Relaxed point defects in C2N9B9 (Pm)

Each is one defect in a periodic cell, named by the atoms that it adds and removes. Nearby atoms may have rearranged, and its site needn't be the most stable one. Unless it was free, the lattice is the bulk crystal's, which may come from another functional.

One N vacancy (B81C18N80, charge -1), loosely relaxed in r2SCAN+rVV10:
179
Lattice="-4.3483 0 9.8028 11.5288 0 3.2431 0 12.4888 0" pbc="T T T"
B 8.662 0.017 3.234
C 10.173 0.025 3.208
C 10.918 1.24 3.222
N 7.942 1.259 3.24
N 10.173 2.45 3.222
B 8.709 2.475 3.236
N 7.978 3.731 3.241
B 10.916 3.7 3.213
B 8.704 4.977 3.234
N 10.15 4.962 3.219
B 6.53 6.242 3.248
N 7.973 6.237 3.235
B 10.831 6.24 3.215
N 5.803 7.496 3.248
B 8.677 7.501 3.229
N 10.111 7.505 3.216
B 6.516 8.754 3.244
N 7.963 8.76 3.231
B 10.835 8.766 3.216
N 5.778 9.998 3.249
B 8.684 10.024 3.226
N 10.135 10.046 3.212
B 6.498 11.25 3.249
N 7.939 11.252 3.231
C 10.854 11.283 3.213
C -0.036 0.003 3.281
N 1.385 0.004 3.291
B 4.324 0.008 3.278
N 5.771 0.007 3.262
C -0.734 1.225 3.289
N 3.595 1.248 3.309
B 2.143 1.257 3.297
B 6.499 1.256 3.257
B 0.025 2.528 3.303
N 1.457 2.516 3.334
B 4.33 2.497 3.286
N 5.779 2.5 3.266
B 6.525 3.738 3.256
N -0.709 3.763 3.285
B 2.186 3.755 3.297
N 3.626 3.754 3.306
B 0.014 5.005 3.275
N 1.459 5.002 3.277
B 4.358 4.993 3.275
N 5.805 4.995 3.258
N -0.713 6.247 3.263
B 2.188 6.243 3.266
N 3.635 6.246 3.265
B 0.016 7.486 3.26
N 1.462 7.49 3.26
B 4.358 7.495 3.257
N -0.706 8.73 3.259
B 2.186 8.737 3.264
N 3.627 8.741 3.258
B 0.025 9.967 3.266
N 1.461 9.98 3.272
B 4.331 10.001 3.26
B 2.142 11.246 3.274
N 3.595 11.25 3.27
C -0.733 11.268 3.272
B 2.837 0.002 6.543
N 4.285 0.001 6.53
B 7.162 0.001 6.522
C 8.671 0.002 6.502
C 9.387 1.215 6.519
B 5.01 1.25 6.531
N 6.452 1.25 6.519
N 8.673 2.447 6.519
B 2.846 2.494 6.546
N 4.294 2.498 6.531
B 7.211 2.472 6.523
B 5.039 3.738 6.528
N 6.492 3.733 6.519
B 9.384 3.726 6.524
N 2.144 3.752 6.544
B 2.874 4.994 6.535
N 4.321 4.994 6.524
B 7.208 4.989 6.518
N 8.651 4.983 6.514
N -2.201 6.245 6.524
B 0.702 6.242 6.538
N 2.151 6.245 6.529
B 5.044 6.245 6.521
N 6.489 6.246 6.512
B 9.371 6.246 6.51
B -1.473 7.483 6.526
N -0.025 7.488 6.527
B 2.875 7.494 6.526
N 4.322 7.497 6.517
B 7.209 7.502 6.511
N 8.653 7.51 6.505
N -2.196 8.726 6.519
B 0.7 8.734 6.534
N 2.143 8.738 6.527
B 5.04 8.752 6.518
N 6.494 8.758 6.508
B 9.386 8.766 6.504
B -1.465 9.963 6.535
N -0.026 9.975 6.542
B 2.846 9.997 6.531
N 4.295 9.992 6.52
B 7.212 10.021 6.511
N 8.675 10.044 6.502
N 2.109 11.245 6.54
B 5.01 11.241 6.525
N 6.452 11.24 6.513
C -2.222 11.263 6.538
C 9.387 11.278 6.506
C -2.22 1.219 6.587
N 2.11 1.244 6.551
B 0.654 1.252 6.582
N -0.021 2.514 6.592
N -2.194 3.764 6.572
B 0.7 3.752 6.571
B -1.474 5.001 6.558
N -0.025 5.001 6.554
B 0.654 11.242 6.554
C -1.527 12.487 6.566
N -0.1 12.487 6.578
B -1.463 2.523 6.652
B 1.318 0.044 9.777
N 2.781 0.019 9.775
B 5.677 0 9.777
N -1.548 0.055 9.795
N 4.97 1.249 9.771
C 7.902 1.207 9.792
C -3.532 1.255 9.794
N 0.576 1.298 9.76
B 3.527 1.252 9.774
B -0.927 1.437 9.752
N 7.191 2.443 9.792
B -2.596 2.512 9.772
B 1.365 2.489 9.77
N 2.815 2.494 9.767
B 5.73 2.468 9.783
B -0.868 3.583 9.817
N -3.519 3.723 9.752
N 0.612 3.697 9.786
B 3.554 3.728 9.774
N 5.008 3.728 9.772
B 7.901 3.723 9.806
N -1.478 4.936 9.78
B -2.897 4.996 9.764
B 1.358 4.95 9.784
N 2.819 4.97 9.774
B 5.723 4.982 9.775
N 7.166 4.98 9.772
N -3.618 6.243 9.766
B -0.755 6.193 9.785
N 0.681 6.223 9.788
B 3.548 6.225 9.776
N 4.997 6.235 9.766
B 7.883 6.242 9.772
B -2.901 7.479 9.777
N -1.464 7.466 9.783
B 1.4 7.479 9.789
N 2.842 7.486 9.778
B 5.716 7.495 9.767
N 7.16 7.504 9.759
N -3.612 8.727 9.777
B -0.752 8.73 9.793
N 0.682 8.734 9.79
B 3.553 8.749 9.778
N 5.003 8.753 9.764
B 7.892 8.761 9.764
B -2.888 9.966 9.788
N -1.46 9.99 9.798
B 1.373 10.004 9.788
N 2.816 9.997 9.779
B 5.719 10.018 9.768
N 7.182 10.037 9.755
N 4.961 11.243 9.766
C -3.631 11.263 9.786
B -0.797 11.283 9.793
N 0.643 11.26 9.785
B 3.515 11.255 9.779
C 7.899 11.271 9.766
C -2.931 12.482 9.789
C 7.187 12.483 9.757

One interstitial B atom (B82C18N81, charge +1), loosely relaxed in r2SCAN+rVV10:
181
Lattice="-4.3483 0 9.8028 11.5288 0 3.2431 0 12.4888 0" pbc="T T T"
N 7.891 11.214 2.963
C -0.708 1.222 3.126
B 6.455 11.221 3.146
B 8.595 12.433 3.061
C -0.046 0.025 3.213
C 10.842 1.271 3.216
B 0.024 2.522 3.23
N 10.14 2.482 3.159
N -0.712 3.759 3.212
B 10.847 3.767 3.177
N 10.105 5.002 3.212
B 10.82 6.266 3.25
B 6.49 8.741 3.217
N 7.943 8.755 3.21
N 5.75 9.982 3.202
B 8.65 10.005 3.15
C -0.755 11.252 3.232
N 1.378 0 3.301
B 2.135 1.246 3.312
N 3.592 1.237 3.321
N 1.459 2.507 3.302
B 4.319 2.487 3.328
B 8.693 2.514 3.282
B 2.18 3.749 3.304
N 3.623 3.743 3.306
B 6.503 3.737 3.322
N 7.958 3.734 3.275
B 0.006 4.995 3.275
N 1.453 4.992 3.29
B 4.343 4.99 3.305
N 5.791 4.985 3.298
B 8.669 5.003 3.25
N -0.719 6.238 3.301
B 2.174 6.235 3.307
N 3.621 6.237 3.299
B 6.504 6.241 3.276
N 7.946 6.247 3.262
B 0.007 7.474 3.323
N 1.45 7.481 3.317
B 4.337 7.487 3.288
N 5.782 7.489 3.257
B 8.66 7.503 3.256
N 10.098 7.524 3.269
N -0.715 8.72 3.325
B 2.167 8.727 3.325
N 3.608 8.731 3.298
B 10.828 8.771 3.298
B 0.009 9.958 3.328
N 1.446 9.971 3.334
B 4.304 9.986 3.273
N 10.111 10.064 3.294
B 2.123 11.236 3.317
N 3.577 11.241 3.288
B 4.305 12.481 3.305
N 5.763 12.481 3.289
C 10.084 0.044 3.39
B 6.46 1.235 3.402
N 5.777 2.483 3.358
C 10.818 11.271 3.353
N 7.964 1.227 3.466
B 9.003 0.577 4.668
C 9.4 1.268 5.999
C 8.628 12.417 6.069
N 6.456 1.242 6.42
N 8.655 2.48 6.366
C 9.395 11.216 6.376
B 7.137 12.47 6.38
C -1.502 0.002 6.489
N -0.085 0.003 6.522
B 2.844 0 6.537
C -2.197 1.226 6.465
N 2.12 1.245 6.534
B 5.014 1.247 6.509
B 0.67 1.254 6.518
B -1.443 2.53 6.484
N -0.01 2.515 6.516
B 2.855 2.494 6.545
N 4.301 2.494 6.541
B 7.215 2.48 6.455
B 5.04 3.738 6.549
N 6.488 3.732 6.532
B 9.374 3.731 6.463
N -2.172 3.765 6.494
B 0.714 3.757 6.536
N 2.152 3.751 6.549
B -1.452 5.008 6.527
N -0.01 5.002 6.541
B 7.206 4.986 6.543
N 8.647 4.984 6.533
N -2.179 6.248 6.544
N 6.487 6.241 6.548
B 7.205 7.493 6.549
B 5.037 8.745 6.545
N 6.49 8.75 6.532
B -1.443 9.967 6.539
N 4.295 9.986 6.544
B 7.202 10.004 6.502
N 8.67 10.018 6.482
B 0.669 11.241 6.539
N 2.118 11.246 6.542
B 5.003 11.233 6.532
N 6.444 11.227 6.495
C -2.2 11.269 6.503
N 4.29 12.487 6.525
B 2.88 4.995 6.558
N 4.324 4.992 6.555
B 0.715 6.246 6.558
N 2.158 6.244 6.559
B 5.045 6.241 6.554
B 9.367 6.239 6.552
B -1.452 7.487 6.557
N -0.01 7.491 6.564
B 2.881 7.491 6.56
N 4.325 7.492 6.552
N 8.646 7.498 6.555
N -2.172 8.733 6.55
B 0.714 8.734 6.563
N 2.152 8.736 6.558
B 9.382 8.741 6.551
N -0.01 9.978 6.557
B 2.85 9.993 6.551
B 5.706 0.006 9.722
C 7.211 0.007 9.702
C 7.926 1.221 9.702
N 4.999 1.257 9.746
B 5.755 2.481 9.741
N 7.214 2.451 9.716
B -2.883 2.555 9.745
B 7.924 3.731 9.734
N -3.606 3.787 9.737
B 5.755 10.025 9.748
N 7.215 10.048 9.748
N 4.997 11.248 9.735
C 7.923 11.28 9.728
C -2.954 0.019 9.822
N -1.554 0.015 9.823
B 1.391 0.012 9.79
N 2.835 0.012 9.769
C -3.649 1.251 9.752
B -0.782 1.271 9.801
N 0.663 1.256 9.802
B 3.559 1.26 9.761
N -1.457 2.531 9.785
B 1.401 2.507 9.804
N 2.846 2.507 9.798
B 3.59 3.75 9.792
N 5.039 3.741 9.771
B -0.729 3.774 9.805
N 0.705 3.765 9.817
B -2.887 5.03 9.79
N -1.45 5.018 9.809
B 1.435 5.01 9.817
N 2.876 5.004 9.81
B 5.754 4.997 9.774
N 7.194 4.986 9.762
N -3.62 6.263 9.818
B -0.727 6.262 9.826
N 0.713 6.258 9.822
B 3.596 6.256 9.8
N 5.037 6.253 9.79
B 7.91 6.25 9.78
B -2.894 7.5 9.846
N -1.456 7.506 9.838
B 1.432 7.507 9.811
N 2.874 7.507 9.797
B 5.753 7.509 9.785
N 7.192 7.515 9.786
B -0.735 8.748 9.832
N 0.701 8.753 9.811
B 3.589 8.76 9.776
N 5.039 8.767 9.775
B 7.924 8.767 9.778
N -1.466 9.992 9.839
B 1.402 10.007 9.79
N 2.845 10.002 9.762
B -0.784 11.248 9.825
B 3.557 11.248 9.751
N 0.661 11.259 9.804
N -3.621 8.744 9.865
B -2.896 9.975 9.855
C -3.662 11.282 9.86

One interstitial B atom (B82C18N81, charge +3), loosely relaxed in r2SCAN+rVV10:
181
Lattice="-4.3483 0 9.8028 11.5288 0 3.2431 0 12.4888 0" pbc="T T T"
N 1.441 2.519 3.216
B 4.31 2.507 3.24
B 0.025 2.56 3.212
N -0.719 3.765 3.227
B 2.175 3.774 3.215
N 3.605 3.757 3.219
B 0.009 5.019 3.229
N 1.444 5.007 3.201
B 4.337 5.005 3.225
N 5.779 4.999 3.243
N -0.725 6.25 3.244
B 2.176 6.251 3.208
N 3.614 6.251 3.211
B 10.815 6.25 3.227
B 0.009 7.48 3.231
N 1.444 7.495 3.205
B 4.338 7.497 3.226
N 5.78 7.503 3.243
N -0.719 8.734 3.23
B 2.175 8.729 3.219
N 3.606 8.743 3.221
B 0.023 9.94 3.211
N 1.439 9.982 3.22
B 4.307 9.995 3.24
N 5.75 9.999 3.248
N 1.363 0.006 3.332
B 4.298 0.007 3.266
N 5.739 0.007 3.268
C -0.752 1.225 3.288
B 2.138 1.275 3.276
N 3.569 1.252 3.256
B 6.455 1.257 3.276
N 7.906 1.255 3.347
N 5.753 2.503 3.25
B 8.648 2.487 3.336
B 6.49 3.748 3.26
N 7.946 3.736 3.296
B 10.833 3.755 3.262
B 8.655 5 3.272
N 10.094 4.989 3.255
B 6.498 6.251 3.253
N 7.941 6.252 3.267
B 8.656 7.504 3.272
N 10.095 7.512 3.254
B 10.829 8.749 3.262
B 6.489 8.755 3.26
N 7.944 8.768 3.295
B 8.646 10.017 3.336
B 2.138 11.226 3.276
B 6.453 11.245 3.272
N 7.904 11.249 3.344
C -0.752 11.276 3.293
N 3.568 11.251 3.256
C -0.001 0.007 3.435
B 8.576 0.007 3.428
C 10.846 1.271 3.422
N 10.126 2.454 3.376
N 10.125 10.05 3.375
C 10.843 11.234 3.426
C 10.114 0.01 3.777
B 10.104 0.006 5.378
C -1.508 0.006 6.482
N -0.091 0.005 6.484
B 2.834 0.005 6.504
N 4.281 0.006 6.503
B 7.112 0.006 6.523
C -2.204 1.23 6.472
N 2.112 1.25 6.485
B 0.666 1.259 6.495
B 4.99 1.257 6.513
N 6.443 1.255 6.517
B -1.448 2.536 6.484
N -0.015 2.518 6.468
B 2.846 2.503 6.495
N 4.293 2.504 6.503
B 5.03 3.747 6.517
N 6.49 3.738 6.539
N -2.177 3.766 6.47
B 0.712 3.765 6.477
N 2.148 3.757 6.475
B 9.38 3.754 6.545
B -1.457 5.013 6.481
N -0.015 5.004 6.467
B 2.877 5.003 6.489
N 4.323 4.999 6.501
B 7.198 5 6.548
N 8.646 4.985 6.538
N -2.184 6.25 6.482
B 0.711 6.249 6.477
N 2.154 6.248 6.477
B 5.038 6.251 6.52
N 6.487 6.252 6.536
B 9.364 6.25 6.524
B -1.456 7.486 6.484
N -0.015 7.493 6.47
B 2.875 7.495 6.494
N 4.321 7.501 6.507
B 7.198 7.504 6.549
N 8.646 7.516 6.538
N -2.178 8.733 6.476
B 0.711 8.733 6.483
N 2.148 8.741 6.483
B 9.38 8.746 6.546
B 5.028 8.753 6.524
N 6.487 8.765 6.543
B -1.449 9.963 6.489
N -0.016 9.98 6.474
B 2.844 9.996 6.503
N 4.291 9.997 6.512
B 0.666 11.238 6.499
N 2.112 11.25 6.49
B 4.988 11.243 6.517
N 6.441 11.246 6.519
C -2.203 11.27 6.476
C 8.656 0.006 6.575
N 8.665 2.447 6.596
B 7.176 2.483 6.561
B 7.175 10.018 6.563
N 8.665 10.054 6.595
C 9.343 1.262 6.699
C 9.343 11.239 6.701
C 7.203 0.006 9.708
C 7.914 1.224 9.716
B -2.888 2.549 9.746
N -1.463 2.523 9.731
N 7.209 2.45 9.721
B 7.917 3.736 9.733
B -0.733 3.771 9.73
N 0.699 3.758 9.743
B -2.895 5.019 9.74
N -1.46 5.009 9.721
N 7.188 4.986 9.744
B -0.729 6.251 9.728
N 0.709 6.251 9.739
B 7.904 6.25 9.744
B -2.896 7.485 9.74
N -1.461 7.492 9.722
N 7.187 7.515 9.747
B -0.736 8.733 9.733
N 0.696 8.743 9.747
B 7.916 8.765 9.737
B -2.891 9.953 9.747
N -1.467 9.979 9.734
N 7.21 10.052 9.725
C 7.915 11.278 9.719
C -2.95 0.006 9.843
N -1.565 0.007 9.804
B 1.384 0.007 9.78
N 2.826 0.006 9.787
B 5.693 0.007 9.75
C -3.653 1.243 9.835
B -0.785 1.268 9.766
N 0.654 1.251 9.768
B 3.547 1.256 9.779
N 4.991 1.255 9.77
B 1.397 2.504 9.763
N 2.84 2.503 9.774
B 5.743 2.479 9.752
B 3.582 3.746 9.771
N 5.034 3.737 9.769
N -3.62 3.771 9.759
B 1.431 5.004 9.752
N 2.872 5 9.768
B 5.746 4.996 9.764
N -3.626 6.252 9.753
B 3.591 6.252 9.773
N 5.033 6.252 9.773
B 1.43 7.499 9.755
N 2.87 7.503 9.771
B 5.746 7.508 9.767
N -3.624 8.731 9.761
B 3.581 8.758 9.777
N 5.032 8.766 9.774
B 1.394 9.998 9.768
N 2.837 10 9.781
B 5.744 10.023 9.757
B -0.785 11.233 9.768
B 3.548 11.245 9.782
N 4.992 11.247 9.773
C -3.656 11.259 9.837
N 0.653 11.253 9.772

One interstitial B atom (B82C18N81, charge -1), loosely relaxed in r2SCAN+rVV10:
181
Lattice="-4.3483 0 9.8028 11.5288 0 3.2431 0 12.4888 0" pbc="T T T"
N 10.089 2.528 2.921
B 8.654 2.51 3.032
N 7.922 3.761 3.033
N 10.085 5.029 3.027
B 6.482 3.747 3.134
B 8.646 5.012 3.072
B 10.806 6.277 3.139
C -0.689 1.162 3.181
B 6.471 1.254 3.194
N 7.906 1.268 3.158
B 0.022 2.488 3.214
B 4.306 2.484 3.233
N 5.747 2.498 3.169
N -0.722 3.722 3.157
B 2.167 3.738 3.247
N 3.605 3.741 3.235
B -0.01 4.968 3.204
N 1.439 4.978 3.226
B 4.328 4.99 3.229
N 5.769 4.999 3.187
N -0.733 6.213 3.24
B 6.491 6.251 3.206
N 7.93 6.265 3.162
B 8.65 7.518 3.22
N 10.089 7.534 3.209
N 5.742 0.002 3.254
B 8.602 0.017 3.326
B 2.123 1.224 3.325
N 3.571 1.231 3.287
N 1.454 2.492 3.283
B 2.159 6.226 3.26
N 3.605 6.234 3.257
B -0.01 7.455 3.301
N 1.437 7.466 3.298
B 4.328 7.485 3.278
N 5.772 7.498 3.257
B 2.161 8.713 3.34
N 3.602 8.724 3.314
B 6.487 8.755 3.278
N 7.937 8.771 3.274
B 10.821 8.784 3.279
B 4.306 9.982 3.316
N 5.748 9.993 3.288
B 8.653 10.034 3.31
N 10.116 10.062 3.329
N 3.58 11.23 3.338
B 6.462 11.243 3.273
N 7.897 11.252 3.28
B 4.301 12.479 3.296
N -0.727 8.69 3.364
B -0.002 9.937 3.409
N 1.445 9.946 3.403
C -0.743 11.216 3.434
B 2.133 11.202 3.387
C 10.839 11.279 3.407
C -0.03 12.417 3.389
N 1.383 12.447 3.414
C 10.806 1.379 3.521
C 10.09 0.005 3.574
B 10.27 1 4.886
C 9.347 1.184 6.099
B 7.202 2.453 6.442
N 8.639 2.45 6.386
B 9.357 3.694 6.415
C -2.203 1.222 6.497
B 0.663 1.242 6.531
N 2.111 1.233 6.53
B 5.009 1.232 6.501
N 6.437 1.226 6.459
B -1.449 2.522 6.477
N -0.014 2.507 6.496
B 2.848 2.481 6.507
N 4.289 2.483 6.488
B 0.709 3.748 6.497
N 2.147 3.741 6.498
B 5.033 3.722 6.484
N 6.477 3.717 6.471
N -2.174 3.76 6.459
B -1.457 5.001 6.489
N -0.014 4.994 6.499
B 2.876 4.984 6.506
N 4.316 4.979 6.49
B 7.196 4.967 6.475
N 8.636 4.961 6.463
N -2.182 6.243 6.511
B 0.709 6.237 6.533
N 2.152 6.232 6.528
B 5.039 6.227 6.507
N 6.479 6.226 6.494
B 9.353 6.219 6.495
N 4.314 7.477 6.535
B 7.196 7.48 6.535
N 8.637 7.483 6.542
C 8.635 12.427 6.473
N 4.278 12.472 6.544
B 7.15 12.454 6.517
C -1.509 0 6.552
B -1.459 7.483 6.56
N -0.017 7.48 6.569
B 2.873 7.48 6.55
N -2.179 8.726 6.588
B 0.705 8.726 6.596
N 2.142 8.723 6.582
B 5.029 8.731 6.562
N 6.475 8.73 6.567
B 9.365 8.74 6.602
B -1.452 9.963 6.606
N -0.018 9.967 6.624
B 2.842 9.981 6.583
N 4.283 9.972 6.578
B 7.193 9.991 6.601
N 8.648 10.009 6.636
B 0.661 11.23 6.591
N 2.109 11.233 6.581
B 4.999 11.22 6.574
N 6.431 11.208 6.588
C -2.203 11.267 6.59
C 9.344 11.258 6.607
N -0.09 12.483 6.57
B 2.838 12.477 6.555
C 7.92 1.217 9.74
N 4.997 1.259 9.739
N 7.214 2.45 9.702
N -1.447 2.542 9.728
N 2.85 2.513 9.733
B 5.755 2.479 9.725
B -2.884 2.556 9.723
N 5.04 3.743 9.691
B 7.92 3.727 9.7
N -3.625 3.795 9.661
B -0.731 3.782 9.74
N 0.709 3.773 9.745
B 3.593 3.753 9.72
B -2.907 5.028 9.715
N -1.459 5.026 9.748
N 2.876 5.01 9.73
B 5.751 4.997 9.709
N 7.191 4.986 9.703
B 7.906 6.247 9.745
N -3.628 6.273 9.731
N 5.034 6.257 9.731
N -1.532 0.032 9.835
B 1.393 0.02 9.804
N 2.837 0.015 9.792
B 5.704 0.012 9.785
C 7.208 0.004 9.774
C -3.625 1.269 9.833
B -0.778 1.274 9.78
N 0.674 1.266 9.776
B 3.561 1.263 9.757
B 1.407 2.513 9.753
B 1.434 5.017 9.756
B -0.736 6.268 9.789
N 0.71 6.265 9.784
B 3.594 6.26 9.751
B -2.906 7.511 9.804
N -1.461 7.511 9.82
B 1.429 7.514 9.807
N 2.873 7.513 9.789
B 5.75 7.511 9.772
N 7.19 7.513 9.775
N -3.625 8.752 9.844
B -0.742 8.76 9.844
N 0.699 8.757 9.834
B 3.587 8.768 9.811
N 5.036 8.768 9.805
B 7.917 8.769 9.813
B 1.398 10.015 9.835
N 2.843 10.008 9.827
B 5.751 10.029 9.82
N 7.209 10.05 9.819
B -0.789 11.268 9.847
N 0.665 11.266 9.831
B 3.558 11.255 9.819
N 4.996 11.252 9.818
C 7.921 11.281 9.812
C -2.964 0.067 9.872
B -2.903 9.998 9.873
N -1.462 9.999 9.862
C -3.653 11.288 9.922
B 6.458 3.769 12.808

One interstitial B atom (B82C18N81, charge -3), loosely relaxed in r2SCAN+rVV10:
181
Lattice="-4.3483 0 9.8028 11.5288 0 3.2431 0 12.4888 0" pbc="T T T"
B 1.393 2.391 2.131
B 2.092 1.265 3.144
B 2.135 3.701 3.122
N 10.094 4.987 3.141
N 7.912 1.245 3.23
C 10.84 1.208 3.198
N 10.123 2.448 3.202
B 0.033 2.503 3.183
B 8.677 2.466 3.223
N 3.622 3.742 3.227
B 6.499 3.73 3.234
N 7.951 3.729 3.209
B 10.847 3.729 3.169
B -0.015 4.994 3.235
N 1.424 5.01 3.211
B 4.324 4.968 3.226
N 5.783 4.986 3.225
B 8.66 4.984 3.19
N -0.747 6.245 3.234
B 2.147 6.22 3.228
N 3.607 6.237 3.226
B 6.493 6.234 3.225
N 7.937 6.241 3.2
B 10.813 6.243 3.156
B -0.016 7.475 3.243
N 5.772 7.488 3.243
B 8.651 7.496 3.204
N 10.09 7.506 3.174
N 7.934 8.749 3.221
B 10.819 8.762 3.196
B 8.656 10.01 3.223
N 10.11 10.03 3.191
N 7.904 11.231 3.233
C 10.825 11.271 3.195
B 8.618 12.484 3.223
C 10.119 12.482 3.172
B 4.293 0.008 3.322
C -0.748 1.208 3.324
N 3.599 1.232 3.316
B 6.473 1.242 3.268
B 4.308 2.48 3.266
N 5.767 2.49 3.262
N -0.746 3.776 3.275
N 1.427 7.482 3.251
B 4.319 7.478 3.253
N -0.739 8.715 3.258
B 2.151 8.722 3.292
N 3.596 8.728 3.288
B 6.482 8.744 3.252
B -0.009 9.952 3.31
N 1.426 9.956 3.34
B 4.291 9.995 3.304
N 5.746 9.984 3.28
C -0.766 11.244 3.329
N 3.566 11.232 3.337
B 6.464 11.236 3.276
N 5.752 12.48 3.295
B 2.098 11.237 3.362
N 1.347 12.448 3.4
C -0.059 12.457 3.354
N 1.447 2.526 3.732
B 0.667 1.25 6.548
B 5.008 1.242 6.512
N 6.442 1.239 6.503
C 9.385 1.186 6.515
N 8.656 2.436 6.501
B 2.848 2.487 6.508
N 4.292 2.489 6.503
B 7.215 2.46 6.495
B 0.713 3.746 6.508
N 2.15 3.746 6.526
B 5.035 3.728 6.489
N 6.48 3.722 6.488
B 9.38 3.72 6.507
N -2.173 3.757 6.522
B -1.452 4.995 6.501
N -0.012 4.995 6.495
B 2.873 4.984 6.503
N 4.316 4.986 6.501
B 7.194 4.977 6.488
N 8.625 4.977 6.49
N -2.178 6.24 6.496
B 0.712 6.235 6.503
N 2.155 6.239 6.515
B 5.033 6.234 6.503
N 6.471 6.235 6.492
B 9.347 6.234 6.482
B -1.454 7.479 6.513
N -0.012 7.483 6.517
B 2.871 7.486 6.53
N 4.313 7.487 6.526
B 7.189 7.489 6.494
N 8.624 7.497 6.481
N -2.173 8.724 6.527
B 0.707 8.73 6.546
B 5.026 8.742 6.531
N 6.471 8.743 6.512
B 9.356 8.752 6.493
B 7.194 10.002 6.512
N 8.643 10.02 6.504
B 5.004 11.235 6.544
N 6.439 11.224 6.522
C 9.358 11.256 6.519
B 7.154 12.478 6.51
C 8.651 12.467 6.494
B 2.838 0 6.554
C -2.199 1.219 6.566
N 2.114 1.238 6.559
B -1.442 2.522 6.558
N -0.012 2.51 6.558
N 2.145 8.733 6.555
B -1.446 9.962 6.551
N -0.013 9.973 6.568
B 2.845 9.992 6.564
N 4.288 9.984 6.558
B 0.666 11.239 6.568
N 2.114 11.24 6.579
C -2.199 11.262 6.559
C -1.505 12.487 6.565
N -0.087 12.485 6.577
N 4.281 12.48 6.55
N -1.437 2.516 9.726
B 1.406 2.495 9.747
B -0.739 3.738 9.73
N -3.623 3.777 9.695
N 0.715 3.754 9.71
B -2.911 4.99 9.713
N -1.455 5.003 9.741
B 1.434 4.991 9.748
N -3.624 6.254 9.688
C -2.96 0.01 9.801
N -1.528 0.004 9.83
B 1.396 0.005 9.805
N 2.844 -0.001 9.804
C -3.641 1.232 9.834
N 0.681 1.244 9.757
B 3.566 1.249 9.79
N 5.005 1.246 9.789
C 7.927 1.209 9.796
B -0.785 1.271 9.778
N 7.216 2.44 9.786
N 2.856 2.496 9.761
B 5.76 2.467 9.788
B 3.594 3.735 9.764
N 5.044 3.73 9.766
B 7.926 3.718 9.788
N 2.882 4.993 9.754
B 5.758 4.983 9.767
N 7.196 4.978 9.757
B -0.737 6.234 9.77
N 0.716 6.246 9.768
B 3.598 6.242 9.772
N 5.04 6.242 9.761
B 7.911 6.238 9.756
B -2.902 7.486 9.751
N -1.455 7.491 9.775
B 1.43 7.492 9.798
N 2.878 7.495 9.786
B 5.754 7.498 9.771
N 7.194 7.504 9.757
N -3.62 8.731 9.763
B -0.739 8.737 9.818
N 0.705 8.739 9.821
B 3.59 8.75 9.8
N 5.041 8.753 9.782
B 7.922 8.76 9.772
B -2.895 9.972 9.797
N -1.457 9.979 9.83
B 1.402 10 9.83
N 2.85 9.991 9.815
B 5.757 10.016 9.794
N 7.215 10.038 9.781
N 0.673 11.246 9.83
B 3.563 11.241 9.814
N 5.001 11.235 9.798
C -3.648 11.267 9.776
B -0.787 11.255 9.839
C 7.926 11.274 9.789
B 5.71 12.486 9.807
C 7.213 12.484 9.783
B -2.884 2.55 10.212
